Relaxed structures from a DFT study of Ru substituting for Al at the coincidence interface of RuAl(110) with Si-terminated 3C-SiC(111)

They can include metastable forms and reference structures, such as a clean host or a free molecule. Learned potentials proposed many of the starting structures, and made any amorphous part.

A slab (Al77C80Ru79Si80, net moment 21.6 μB), relaxed in r2SCAN with the first 66 atoms held:
316
Lattice="-8.9482 8.4365 0 -5.9655 -12.6547 0 0 0 33.66" pbc="T T F"
Si -3.815 -3.89 14.043
Si -0.074 -0.059 14.044
Si -10.504 2.497 14.022
Si -5.266 -9.76 14.102
Si -7.515 -7.658 14.121
Si -4.512 -6.818 14.068
Si -9.772 -5.571 14.098
Si -6.78 -4.674 14.054
Si -11.979 -3.455 14.092
Si -9.026 -2.583 14.074
Si -6.049 -1.75 14.074
Si -3.044 -0.958 14.117
Si -11.249 -0.465 14.066
Si -8.294 0.38 14.081
Si -5.274 1.254 14.079
Si -2.323 2.077 14.072
Si -7.533 3.328 14.097
Si -4.564 4.195 14.066
Si -9.776 5.386 14.07
Si -6.815 6.277 14.053
C -4.012 -8.504 14.644
C -8.513 -4.281 14.636
C -10.742 -2.168 14.622
C -6.299 4.602 14.642
C -7.003 -9.369 14.675
C -9.242 -7.257 14.709
C -3.278 -5.556 14.661
C -11.516 -5.171 14.701
C -5.529 -3.414 14.696
C -2.553 -2.675 14.686
C -7.768 -1.312 14.749
C -4.812 -0.457 14.726
C -10.011 0.809 14.672
C -7.011 1.589 14.706
C -4.04 2.533 14.726
C -9.258 3.713 14.658
C -8.579 6.693 14.696
C -6.235 -6.356 14.803
C -13.73 -3.068 14.751
C -1.851 0.372 14.762
Ru -6.372 -0.106 16.366
Ru -6.388 -4.475 16.504
Ru -9.369 -4.341 16.546
Ru -3.488 -0.151 16.487
Ru -0.463 -0.214 16.475
Ru -9.481 -8.559 16.567
Ru -6.478 -8.618 16.611
Ru -12.351 -4.352 16.628
Ru -3.326 -4.41 16.563
Ru -9.439 -0.077 16.608
Al -11.008 1.851 16.601
Al -7.975 -6.51 16.725
Al -10.937 -6.439 16.668
Al -4.968 -2.362 16.663
Al -13.923 -2.303 16.742
Al -2.024 -2.256 16.685
Al -10.909 -2.214 16.676
Al -7.884 -2.237 16.699
Ru -12.575 -0.149 16.739
Al -7.847 1.945 16.654
Al -4.851 2.02 16.721
Ru -6.439 4.141 16.685
Al -7.944 6.161 16.658
Al -7.885 -10.7 16.758
Al -4.991 -6.472 16.762
Ru -9.382 3.953 16.754
Ru -8.808 -8.879 4.718
Si -8.334 -10.401 6.418
Si -10.364 -8.481 6.416
Si -7.693 -7.748 6.438
Si -4.602 -6.777 6.481
Si -6.823 -4.688 6.491
Si -3.836 -3.818 6.491
Si -9.031 -2.569 6.514
Si -6.083 -1.733 6.501
Si -3.066 -0.853 6.481
Si -11.306 -0.421 6.506
Si -0.128 -0.028 6.48
Si -8.322 0.383 6.501
Si -10.548 2.51 6.489
Si -7.55 3.375 6.478
Si -9.802 5.461 6.495
Si -6.822 6.286 6.482
Si -5.371 -9.689 6.565
Si -9.766 -5.55 6.575
Si -12.041 -3.396 6.849
Si -5.311 1.256 6.893
C -6.364 -6.412 7.037
C -1.854 0.459 7.039
C -6.245 4.599 7.032
C -4.078 -8.462 7.126
C -3.337 -5.516 7.099
C -11.531 -5.097 7.099
C -8.546 -4.25 7.137
C -5.571 -3.416 7.114
C -13.778 -2.978 7.089
C -2.586 -2.551 7.109
C -10.782 -2.133 7.096
C -7.803 -1.297 7.129
C -4.821 -0.463 7.095
C -10.042 0.815 7.118
C -7.065 1.659 7.089
C -9.288 3.766 7.103
C -8.55 6.723 7.111
C -4.085 2.488 7.231
C -7.037 -9.317 7.255
C -9.304 -7.18 7.265
Si -4.077 -8.465 9.032
Si -6.326 -6.386 8.983
Si -3.33 -5.521 9
Si -8.534 -4.261 9.043
Si -5.563 -3.42 9.013
Si -2.577 -2.565 9.009
Si -7.792 -1.303 9.032
Si -1.837 0.408 8.985
Si -10.041 0.811 9.019
Si -9.29 3.764 9.004
Si -6.288 4.604 8.978
Si -8.551 6.71 9.014
Si -7.046 -9.31 9.083
Si -9.289 -7.199 9.091
Si -11.528 -5.105 9.064
Si -13.778 -2.983 9.057
Si -10.776 -2.14 9.062
Si -4.806 -0.462 9.059
Si -7.057 1.663 9.056
Si -4.062 2.504 9.104
C -5.068 -5.118 9.61
C -13.27 -4.681 9.643
C -2.077 -4.26 9.622
C -7.287 -2.992 9.649
C -4.312 -2.156 9.641
C -12.515 -1.729 9.646
C -1.338 -1.294 9.624
C -9.525 -0.882 9.636
C -11.771 1.227 9.633
C -8.789 2.068 9.632
C -8.031 5.014 9.615
C -6.554 -11.016 9.664
C -8.779 -8.894 9.71
C -5.797 -8.051 9.675
C -11.038 -6.79 9.665
C -8.031 -5.943 9.677
C -10.274 -3.839 9.659
C -6.545 -0.037 9.652
C -3.557 0.794 9.672
C -5.809 2.922 9.659
Si -5.053 -5.118 11.518
Si -13.265 -4.685 11.549
Si -2.074 -4.267 11.522
Si -7.283 -2.997 11.55
Si -4.309 -2.159 11.55
Si -1.334 -1.315 11.54
Si -9.525 -0.886 11.545
Si -11.764 1.214 11.533
Si -8.778 2.06 11.543
Si -8.04 5.004 11.533
Si -6.544 -11.011 11.56
Si -8.778 -8.89 11.591
Si -5.788 -8.06 11.57
Si -11.037 -6.793 11.56
Si -8.025 -5.952 11.568
Si -10.271 -3.844 11.574
Si -12.504 -1.735 11.56
Si -6.542 -0.033 11.564
Si -3.553 0.794 11.572
Si -5.803 2.925 11.556
C -3.812 -3.854 12.134
C -11.251 -0.472 12.143
C -10.515 2.473 12.13
C -9.774 5.426 12.144
C -5.284 -9.77 12.176
C -7.511 -7.632 12.207
C -4.545 -6.795 12.166
C -9.773 -5.545 12.182
C -6.772 -4.693 12.162
C -12.014 -3.437 12.171
C -9.007 -2.576 12.164
C -6.038 -1.73 12.173
C -3.066 -0.904 12.199
C -0.092 -0.05 12.163
C -8.276 0.368 12.163
C -5.285 1.231 12.175
C -2.31 2.056 12.185
C -7.532 3.31 12.169
C -4.554 4.179 12.165
C -6.813 6.278 12.157
Ru -6.446 -10.722 18.742
Al -7.959 -8.583 18.709
Ru -12.398 -6.479 18.735
Ru -3.459 -6.505 18.74
Ru -9.44 -6.445 18.725
Al -13.894 -4.378 18.743
Al -7.914 -4.359 18.679
Al -4.935 -4.378 18.678
Ru -9.409 -2.261 18.697
Ru -6.423 -2.257 18.671
Ru -12.41 -2.236 18.726
Ru -3.475 -2.238 18.698
Al -10.874 -0.157 18.744
Al -4.963 -0.153 18.698
Al -1.945 -0.173 18.729
Al -7.913 -0.147 18.704
Ru -3.438 1.928 18.738
Ru -9.439 2 18.666
Ru -6.42 1.954 18.691
Ru -9.424 6.147 18.676
Al -5.024 -8.595 18.829
Ru -6.462 -6.478 18.764
Al -10.94 -4.347 18.762
Al -10.987 4.079 18.795
Al -7.885 4.072 18.836
Al -4.9 4.068 18.756
Al -7.924 -10.716 20.847
Al -10.912 -6.477 20.845
Al -7.944 -6.467 20.844
Ru -9.415 -4.36 20.834
Ru -6.436 -4.359 20.812
Ru -3.486 -4.369 20.844
Al -13.897 -2.26 20.848
Al -10.908 -2.256 20.831
Al -7.925 -2.253 20.82
Al -4.956 -2.25 20.827
Al -1.974 -2.265 20.821
Ru -3.459 -0.157 20.835
Ru -0.471 -0.166 20.835
Ru -9.415 -0.141 20.823
Ru -6.442 -0.146 20.814
Al -10.911 1.963 20.833
Al -7.943 1.964 20.804
Al -4.945 1.955 20.837
Al -7.936 6.165 20.821
Ru -9.407 -8.589 20.853
Ru -6.478 -8.594 20.878
Al -4.952 -6.486 20.857
Ru -12.412 -4.374 20.852
Ru -12.402 -0.147 20.857
Ru -9.432 4.067 20.858
Ru -6.418 4.061 20.87
Ru -12.427 -6.492 22.94
Ru -9.408 -6.487 22.947
Al -10.91 -4.372 22.937
Al -7.922 -4.365 22.939
Ru -9.424 -2.26 22.95
Al -10.907 -0.151 22.944
Al -1.965 -0.155 22.946
Al -7.935 -0.149 22.935
Al -4.952 -0.146 22.93
Ru -9.427 1.962 22.946
Ru -6.46 1.97 22.932
Ru -3.442 1.969 22.942
Ru -9.428 6.171 22.944
Ru -6.439 -10.699 22.958
Al -7.957 -8.588 23.015
Al -4.955 -8.589 22.958
Ru -6.442 -6.481 22.957
Ru -3.457 -6.478 22.965
Al -13.907 -4.372 22.954
Al -4.964 -4.37 22.951
Ru -12.403 -2.262 22.959
Ru -6.44 -2.254 22.95
Ru -3.465 -2.261 22.952
Al -10.921 4.068 22.952
Al -7.918 4.066 22.984
Al -4.941 4.069 22.985
Al -10.921 -6.429 24.921
Al -4.952 1.911 24.916
Al -7.905 -6.468 25.048
Ru -12.407 -4.369 25.045
Ru -9.42 -4.371 25.043
Ru -3.457 -4.37 25.038
Al -7.932 -2.259 25.046
Ru -9.425 -0.158 25.045
Ru -12.408 -0.147 25.04
Ru -6.444 -0.149 25.039
Ru -3.46 -0.15 25.043
Al -7.959 1.948 25.036
Al -7.96 6.185 25.045
Al -7.908 -10.703 25.051
Ru -6.452 -8.588 25.064
Al -4.957 -6.475 25.074
Ru -6.443 -4.36 25.051
Al -13.899 -2.258 25.063
Al -10.917 -2.257 25.068
Al -4.948 -2.263 25.066
Al -1.969 -2.262 25.054
Ru -0.479 -0.152 25.058
Al -10.909 1.958 25.071
Ru -9.412 4.068 25.053
Ru -6.397 4.067 25.242
Ru -9.476 -8.585 25.252
Ru -12.276 -6.589 27.039
Ru -9.558 -6.604 27.037
Ru -6.316 2.079 27.031
Ru -3.595 2.071 27.04
Al -4.945 -8.578 27.128
Al -13.848 -4.428 27.13
Al -7.983 -4.423 27.124
Al -4.939 -4.361 27.134
Al -10.905 -4.315 27.103
Al -10.922 -0.159 27.132
Al -4.964 -0.203 27.101
Al -7.884 -0.1 27.117
Al -2.02 -0.089 27.13
Al -10.919 4.06 27.12
Ru -6.417 -10.725 27.164
Al -7.816 -8.605 27.229
Ru -6.447 -6.465 27.17
Ru -3.456 -6.478 27.161
Ru -12.427 -2.262 27.163
Ru -6.474 -2.283 27.152
Ru -3.439 -2.256 27.16
Ru -9.39 -2.238 27.152
Ru -9.416 1.949 27.161
Al -8.051 4.09 27.22
Ru -9.452 6.209 27.157
